Relaxed structures: amorphous La64Si28Zr8 oxide

A learned potential made each cell by melting and quenching, and DFT then relaxed it at 0 K.

A cell of the glass, with its volume free (La24O62Si10Zr3), relaxed in r2SCAN+rVV10:
99
Lattice="11.4206 0 0 0 11.4206 0 0 0 11.4206" pbc="T T T"
O 7.33 6.312 0.026
La 6.286 0.087 0.244
O 5.394 2.204 0.367
O 6.371 9.121 0.385
La 7.718 3.173 0.461
O 10.001 2.019 0.628
Si 0.137 2.514 0.727
O 3.996 7.483 0.747
O 0.276 7.69 0.742
O 3.874 10.287 0.773
O 3.012 3.153 1.011
La 2.666 5.523 0.982
O 9.159 7.868 1.223
O 0.274 4.041 1.258
O 9.082 4.837 1.646
La 1.64 10.526 1.611
O 0.803 1.438 1.766
Zr 4.891 8.884 1.847
Si 10.61 8.216 1.891
O 7.672 1.256 1.966
O 10.964 9.751 2.344
La 7.24 6.084 2.355
O 6.582 3.758 2.745
O 5.944 10.704 2.804
La 9.693 0.537 2.981
O 6.539 8.273 3.149
O 10.762 7.283 3.242
La 2.675 2.341 3.275
La 10.763 4.883 3.282
O 4.524 6.218 3.347
O 2.569 0.04 3.435
O 1.892 4.778 3.385
O 3.65 8.798 3.546
Zr 6.615 1.948 3.636
Si 6.996 9.765 3.696
O 8.595 9.967 3.65
O 4.748 1.677 4.338
Si 3.818 7.337 4.263
O 9.775 3.015 4.382
O 8.484 5.339 4.519
O 8.095 0.936 4.622
O 2.234 6.989 4.743
Si 1.919 5.318 4.93
La 4.023 10.865 5.024
Si 8.613 3.867 5.199
O 6.46 9.986 5.223
La 11.048 8.387 5.345
O 1.789 2.56 5.368
O 7.139 3.185 5.36
O 11.014 0.049 5.481
O 0.395 5.233 5.504
La 5.638 5.065 5.616
O 4.638 7.457 5.667
O 3.19 4.896 5.851
O 1.632 9.855 6.108
La 8.702 10.942 6.345
O 9.026 8.376 6.38
La 11.225 2.588 6.501
O 9.169 3.946 6.731
Si 0.578 10.952 6.724
La 6.611 8.295 6.934
O 7.075 6.08 7.137
O 4.292 0.717 7.268
La 3.31 2.88 7.269
La 2.631 7.746 7.304
O 0.217 7.444 7.446
O 4.648 9.602 7.506
O 1.269 0.754 7.555
O 5.386 3.862 7.576
La 9.572 6.117 7.601
O 9.446 1.325 7.755
O 10.927 10.246 7.754
O 6.791 11.253 7.77
Si 5.211 11.047 8.045
La 7.382 2.467 8.094
O 1.297 3.571 8.188
O 4.094 6.858 8.698
O 2.267 9.211 9.2
O 10.552 4.421 9.345
O 6.664 8.077 9.286
La 5.99 5.59 9.405
La 2.411 0.304 9.591
Si 0.684 3.978 9.612
La 11.384 8.818 9.621
O 4.863 11.069 9.646
O 7.654 4.015 9.668
O 9.508 7.213 9.674
O 3.541 2.378 9.862
La 9.923 0.59 9.952
La 4.393 8.66 10.096
O 7.766 1.294 10.307
O 9.166 9.871 10.429
O 0.65 2.534 10.542
O 1.338 5.202 10.451
Zr 7.983 8.24 10.824
O 0.654 10.931 10.809
O 4.525 4.628 11.05
Si 4.123 3.05 11.231
La 10.227 5.73 11.303

A cell of the glass, with its volume free (La24O64Si11Zr3), relaxed in r2SCAN+rVV10:
102
Lattice="11.4945 0 0 0 11.4945 0 0 0 11.4945" pbc="T T T"
O 8.578 8.063 0.123
O 2.657 2.452 0.225
La 9.913 10.175 0.251
O 7.159 11.126 0.864
Si 7.82 1.122 1.11
O 2.542 8.338 1.123
O 9.44 1.047 1.197
Si 1.049 7.684 1.249
La 6.203 8.532 1.201
O 0.332 3.879 1.329
La 0.711 1.398 1.44
La 4.352 1.631 1.405
O 0.137 9.046 1.439
O 2.622 11.266 1.404
O 3.112 5.321 1.461
La 10.013 5.665 1.549
O 7.887 4.971 1.553
O 5.352 3.98 1.743
Si 4.482 5.259 2.316
O 5.398 6.604 2.333
O 7.034 1.661 2.425
O 8.542 9.675 2.48
O 0.827 6.782 2.634
O 2.445 2.141 2.91
O 5.385 9.453 3.136
La 2.055 9.871 3.089
La 1.69 4.44 3.253
O 0.303 0.025 3.402
La 7.291 3.821 3.429
O 9.484 7.254 3.385
O 9.655 4.062 3.487
Si 9.022 8.764 3.707
La 6.901 11.169 3.846
O 3.957 4.955 3.855
O 4.707 1.9 4.122
Si 3.092 1.616 4.329
O 2.916 0.025 4.568
O 10.266 9.416 4.623
O 8.911 0.665 4.74
La 5.681 7.549 4.677
O 7.757 8.844 4.777
Si 10.156 4.19 5.017
O 0.182 4.814 5.019
O 6.414 5.43 4.971
La 11.369 7.192 5.094
Zr 10.685 11.409 5.074
O 2.427 2.684 5.382
O 2.055 8.606 5.382
O 10.312 2.817 5.849
O 9.261 5.32 5.805
La 4.673 3.63 5.874
O 7.07 3.275 6.067
O 6.591 11.414 6.12
O 4.154 7.332 6.42
O 0.586 0.114 6.609
Si 2.587 7.64 6.636
Zr 7.426 5.266 6.77
O 1.555 6.416 6.79
La 2.668 10.736 6.832
O 4.217 1.141 6.993
La 8.491 1.637 7.018
O 6.969 7.244 6.981
O 10.616 7.927 7.064
La 8.655 9.003 7.1
O 9.719 11.019 7.123
Si 5.566 0.289 7.308
La 0.76 3.494 7.306
O 3.305 3.892 7.809
O 5.585 5.1 7.932
O 2.516 8.56 8.02
O 5.081 10.368 8.013
O 6.431 1.19 8.365
O 10.585 1.863 8.382
O 8.433 4.355 8.453
O 11.05 5.165 8.704
La 5.176 7.836 8.661
Zr 11.213 11.383 8.684
Si 4.232 4.809 8.802
La 0.387 7.482 8.891
O 1.906 11.375 8.962
Si 9.548 5.209 9.273
O 3.505 6.154 9.333
O 9.174 6.835 9.282
O 7.542 8.898 9.287
La 3.259 1.856 9.423
O 1.292 3.099 9.468
O 11.06 9.521 9.566
O 9.051 0.09 9.847
O 4.562 3.896 10.122
La 6.614 11.115 10.068
Si 8.02 7.616 10.174
O 6.708 6.674 10.38
La 9.914 2.207 10.512
O 4.48 0.445 10.843
O 9.414 4.678 10.804
O 5.034 9.138 10.794
O 0.022 0.479 10.882
La 2.895 10.115 10.922
La 1.891 4.623 11.084
La 6.742 4.402 11.174
O 7.43 2.084 11.328
O 0.544 6.787 11.46

A cell of the glass, with its volume free (La24O62Si10Zr3), relaxed in r2SCAN+rVV10:
99
Lattice="11.3441 0 0 0 11.3441 0 0 0 11.3441" pbc="T T T"
O 10.189 11.108 0.222
O 7.623 0.93 0.339
La 5.352 1.001 0.302
O 5.405 3.233 0.409
O 7.698 8.74 0.392
O 5.727 6.01 0.511
La 10.301 7.732 0.898
O 1.209 8.372 0.896
La 11.226 4.245 0.969
O 3.125 6.078 1.161
Zr 9.372 1.175 1.333
O 11.308 1.885 1.538
Si 4.658 6.406 1.656
La 2.962 9.561 1.666
O 8.669 3.51 1.9
O 4.841 7.96 2.066
O 5.145 10.884 2.366
O 11.039 6.131 2.528
La 6.928 8.89 2.487
O 8.414 10.845 2.667
O 3.764 1.861 2.833
O 1.313 3.85 3.007
O 4.839 5.562 3.113
O 11.163 10.659 3.078
O 9.506 8.552 3.212
Si 4.261 0.453 3.423
Si 8.361 3.019 3.413
O 9.247 1.639 3.537
Si 9.676 10.161 3.481
O 6.846 2.431 3.643
La 1.967 5.913 3.632
O 7.228 6.708 3.638
La 0.918 1.769 3.728
O 2.555 8.286 3.793
O 2.933 10.928 3.834
Si 5.885 6.118 4.312
La 9.543 6.247 4.311
Zr 7.382 0.474 4.418
O 8.771 4.077 4.551
O 5.224 0.688 4.729
La 4.461 3.166 4.741
La 0.879 9.333 4.747
O 6.654 9.885 4.9
O 9.443 10.476 5.053
O 5.2 7.258 5.218
O 0.309 6.95 5.299
O 6.041 4.903 5.369
La 4.274 9.322 5.411
O 2.914 4.877 5.593
O 11.264 2.333 5.807
O 2.701 1.908 5.85
O 7.894 1.329 6.084
O 1.254 11.044 6.181
O 8.761 6.108 6.593
La 7.751 3.925 6.728
O 2.34 7.799 6.684
Si 2.465 0.609 6.811
Si 0.861 7.134 6.837
La 7.479 8.264 6.799
La 10.115 0.577 6.905
O 5.593 2.669 6.893
O 3.83 11.042 7
La 1.305 3.438 7.276
La 4.041 6.157 7.305
O 11.165 8.327 7.438
La 6.315 0.377 7.729
O 0.709 5.808 7.723
O 5.219 8.433 7.692
O 8.094 10.235 7.761
O 2.06 1.067 8.317
Si 5.023 3.17 8.339
O 3.529 3.821 8.26
O 10.888 2.345 8.639
O 8.435 1.432 8.798
O 5.982 4.401 8.829
O 10.989 10.719 8.797
O 8.83 4.038 8.934
O 7.742 7.465 8.923
Si 11.333 9.163 8.891
La 9.768 6.251 9.022
O 5.031 1.848 9.289
Si 9.448 2.578 9.344
La 3.478 10.331 9.331
O 1.511 8.825 9.354
O 3.545 6.338 9.599
O 10.262 8.49 9.905
O 5.851 10.516 9.853
La 8.473 10.382 10.148
La 5.909 7.891 10.181
La 0.802 1.101 10.625
Zr 2.096 7.309 10.707
La 3.582 4.218 10.792
O 0.499 6.131 10.763
O 1.568 3.25 10.882
O 9.668 2.608 10.951
O 3.732 8.676 10.962
O 2.889 0.065 11.29
La 7.426 4.251 11.258
O 9.174 5.807 11.307

A cell of the glass, with its volume free (La24O64Si11Zr3), relaxed in r2SCAN+rVV10:
102
Lattice="11.4461 0 0 0 11.4461 0 0 0 11.4461" pbc="T T T"
O 4.217 0.953 0.372
O 5.887 6.88 0.443
Zr 2.082 0.454 0.466
O 11.223 4.812 0.533
O 9.408 0.477 0.916
O 8.085 4.125 0.921
Si 4.768 5.728 0.907
La 2.127 8.375 0.887
O 8.047 8.28 1.032
O 5.545 9.401 0.968
La 10.173 2.629 1.163
Si 6.434 8.128 1.385
O 1.044 1.961 1.617
O 3.523 6.336 1.699
La 9.697 6.251 1.728
O 1.121 10.611 1.658
O 5.652 4.707 1.844
O 0.22 7.767 1.823
La 10.203 9.998 2.042
La 6.076 0.064 2.083
La 1.618 4.565 2.179
Si 7.135 4.029 2.277
O 6.803 2.502 2.729
O 6.331 7.705 2.916
O 7.912 10.451 3.022
O 2.827 8.692 3.129
O 3.806 11.323 3.05
O 11.062 5.247 3.25
O 7.963 4.914 3.365
O 9.61 7.88 3.449
O 10.18 2.414 3.532
O 2.391 3.141 3.83
Si 3.411 10.002 3.898
La 0.861 1.308 3.958
O 2.114 6.043 3.977
La 4.361 6.833 4.047
La 0.571 7.733 4.13
O 10.641 10.862 4.271
La 8.524 0.955 4.355
La 4.561 2.323 4.42
La 7.825 8.6 4.577
O 6.172 0.618 4.651
O 4.689 4.653 4.845
O 4.605 9.34 4.809
La 9.791 4.452 4.926
O 2.137 10.407 4.889
O 0.408 3.205 5.808
La 2.193 4.809 5.932
O 8.001 2.918 6.049
O 0.007 6.083 6.001
O 10.589 8.518 6.028
O 8.347 10.531 6.025
O 2.411 1.242 6.101
O 6.096 7.388 6.057
O 10.445 1.136 6.294
O 8.884 6.535 6.351
O 3.286 7.048 6.36
Zr 10.349 10.523 6.441
Si 2.343 11.095 6.398
O 5.088 2.285 6.673
La 6.031 4.827 6.678
Si 10.394 7.057 6.742
Zr 4.489 8.6 6.837
La 6.244 0.291 6.958
Si 11.201 2.368 7.001
O 3.75 10.617 7.022
O 1.039 10.527 7.193
Si 8.438 2.856 7.632
O 10.039 3.345 7.64
O 4.015 4.489 7.661
O 6.069 9.5 7.88
La 7.622 7.755 8.109
O 0.724 1.835 8.191
O 8.124 1.414 8.287
La 3.395 2.415 8.318
O 10.555 7.26 8.328
O 7.726 4.088 8.395
O 10.024 10.229 8.392
O 1.497 4.71 8.451
O 6.023 6.316 8.745
O 3.678 8.434 8.741
La 3.284 6.183 9.086
O 4.822 0.582 9.238
La 0.588 9.298 9.304
La 11.219 5.328 9.692
Si 0.487 1.669 9.818
La 4.936 9.819 10.039
La 8.963 0.033 10.14
O 7.634 9.218 10.075
O 10.617 2.498 10.23
O 5.447 2.859 10.187
O 1.344 7.189 10.276
O 0.303 0.138 10.361
O 1.964 2.034 10.395
La 6.769 4.769 10.352
O 8.744 6.764 10.471
Si 5.325 1.336 10.634
O 2.627 10.162 10.85
Si 8.679 8.322 10.932
O 4.308 5.107 10.967
O 6.664 0.544 11.127
O 10.076 9.127 11.067

A cell of the glass, with its volume free (La24O62Si10Zr3), relaxed in r2SCAN+rVV10:
99
Lattice="11.4459 0 0 0 11.4459 0 0 0 11.4459" pbc="T T T"
La 1.596 6.232 0.242
La 1.025 2.478 0.278
O 4.033 6.238 0.278
O 3.622 10.493 0.359
O 1.265 9.314 0.521
O 10.296 1.323 0.635
La 4.948 1.218 0.714
Si 10.064 5.204 0.822
La 7.329 9.937 0.913
O 3.975 3.535 1.041
O 0.011 4.505 1.238
O 5.595 8.305 1.302
Si 2.341 10.316 1.313
O 8.814 4.37 1.399
La 6.387 4.596 1.442
O 10.302 6.797 1.399
O 1.582 0.341 1.498
La 10.799 10.697 1.642
O 6.651 2.395 2.199
La 8.974 2.194 2.526
O 8.705 11.188 2.461
Si 3.451 3.352 2.566
O 1.914 6.683 2.57
O 1.841 3.21 2.702
O 5.681 10.924 2.652
La 4.123 7.193 2.767
O 3.912 1.812 2.901
O 2.411 9.805 2.853
Si 10.007 7.209 2.966
O 8.469 6.732 3.156
O 10.307 8.789 3.172
O 7.111 8.883 3.458
O 4.02 4.518 3.557
O 10.842 1.192 3.88
Si 5.813 9.857 3.866
La 1.966 0.767 4.026
O 6.114 6.404 4.058
O 10.897 6.444 4.082
Si 7.38 7.409 4.159
La 1.205 4.872 4.289
La 1.153 8.391 4.285
O 4.563 8.955 4.323
La 5.721 1.439 4.38
O 8.097 1.424 4.715
La 8.929 10.76 4.779
O 10.063 3.58 4.895
Si 10.889 2.191 5.199
O 6.401 10.593 5.221
O 3.732 0.35 5.312
O 0.446 10.46 5.261
O 1.025 2.612 5.438
O 2.336 6.752 5.414
O 8.038 7.691 5.596
O 5.896 3.049 5.944
La 5.354 5.149 5.984
La 9.662 5.912 6.463
O 10.401 1.487 6.588
O 11.265 7.895 6.614
La 8.169 2.703 6.739
La 4.223 10.127 6.661
O 0.564 5.289 6.843
O 7.431 5.042 6.92
O 5.278 7.758 7.053
Zr 11.366 9.83 7.093
O 9.359 10.07 7.086
O 2.072 9.021 7.316
Zr 1.579 6.935 7.388
La 7.455 8.747 7.8
O 3.43 6.016 7.948
La 0.565 3.214 7.998
O 9.692 4.014 8.054
O 3.006 2.763 8.185
O 6.122 10.718 8.201
Si 4.602 7.075 8.348
O 3.076 11.442 8.425
O 8.971 7.093 8.509
O 7.82 1.305 8.689
Si 3.516 1.445 8.967
O 5.178 1.569 9.025
O 5.686 6.111 9.113
O 11.4 10.135 9.114
Si 6.455 0.539 9.158
O 4.182 8.192 9.447
La 7.934 4.971 9.515
O 1.064 7.388 9.464
O 0.175 1.743 9.671
La 9.829 0.469 9.836
La 2.247 9.644 9.751
La 4.074 4.203 10.015
La 10.225 7.959 10.169
O 7.087 8.724 10.225
O 1.79 4.367 10.419
O 3.172 1.704 10.557
O 10.011 5.557 10.691
O 6.663 0.194 10.762
O 6.23 3.681 10.815
Zr 5.683 7.453 10.973
O 9.551 9.929 11.326
O 7.162 6.213 11.435

A cell of the glass, with its volume free (La24O64Si11Zr3), relaxed in r2SCAN+rVV10:
102
Lattice="11.5089 0 0 0 11.5089 0 0 0 11.5089" pbc="T T T"
La 6.927 3.134 0.037
O 3.514 9.936 0.176
O 10.588 4.952 0.359
O 1.884 7.403 0.447
Si 8.403 9.359 0.574
La 5.757 11.088 0.739
O 7.618 5.626 0.903
La 5.231 6.24 0.9
O 0.52 9.723 1.014
Si 10.798 10.801 1.052
O 0.994 3.018 1.32
O 3.425 4.554 1.299
La 11.069 6.963 1.315
O 7.141 8.86 1.446
Zr 2.525 9.035 1.727
O 9.48 10.054 1.709
Zr 1.811 1.283 1.827
O 7.212 1.317 1.864
O 11.225 0.519 2.034
La 10.33 3.088 2.052
O 5.784 3.825 2.071
O 3.712 2.009 2.253
Si 4.207 3.577 2.336
O 4.099 8.028 2.345
Si 7.937 5.876 2.468
O 2.482 10.842 2.779
O 9.136 6.966 2.854
O 8.416 4.49 3.234
O 11.275 4.827 3.207
O 6.566 6.421 3.217
O 1.147 8.075 3.218
O 6.004 10.869 3.151
Si 6.841 0.767 3.341
La 8.091 9.187 3.646
O 1.328 1.79 3.801
O 3.995 4.088 3.88
O 8.231 0.298 4.119
La 0.329 10.84 4.165
O 5.938 1.728 4.281
La 5.027 8.011 4.433
La 1.686 4.042 4.494
La 3.753 0.67 4.579
La 6.34 4.036 4.587
O 9.971 9.414 4.611
Si 1.422 7.689 4.79
La 10.059 5.681 4.952
O 2.989 7.765 5.186
O 0.852 6.27 5.273
O 10.401 0.67 5.544
Si 8.776 0.862 5.603
O 8.277 2.401 5.687
O 0.794 8.852 5.746
O 7.435 7.994 5.763
O 4.745 10.191 5.773
O 1.868 11.405 5.792
O 5.558 6.16 5.98
O 2.903 2.447 6.058
O 7.982 5.279 6.09
O 11.454 3.922 6.284
Si 7.05 6.553 6.487
O 8.188 11.334 6.733
La 10.259 9.367 6.916
La 2.736 9.606 6.95
La 0.436 1.619 7.108
O 2.878 4.889 7.084
Si 3.505 3.393 7.233
O 5.147 3.385 7.311
O 10.327 6.956 7.335
La 6.575 9.628 7.483
La 8.189 3.359 7.831
La 0.601 5.458 7.908
O 4.581 8.377 7.998
O 9.901 1.955 8.142
O 7.049 6.745 8.1
O 11.498 10.957 8.226
O 8.646 9.279 8.587
O 2.952 2.742 8.657
La 4.735 5.934 8.653
O 3.241 10.938 8.83
La 4.914 1.266 9.051
O 7.224 1.888 9.296
La 9.017 0.232 9.393
La 9.088 7.107 9.432
O 9.336 4.728 9.453
O 2.162 8.516 9.514
O 5.771 10.485 9.573
O 0.225 3.748 9.76
O 2.41 5.874 9.765
Zr 4.243 9.204 9.847
O 0.048 7.002 10.092
La 1.298 10.816 10.169
Si 1.641 7.197 10.348
Si 10.315 3.993 10.549
O 5.423 4.645 10.468
O 4.971 7.497 10.543
La 2.324 3.541 10.911
O 10.604 11.305 11.062
O 5.187 1.551 11.202
O 9.506 2.747 11.249
O 7.883 10.604 11.219
O 2.085 1.129 11.322
O 9.333 8.188 11.49
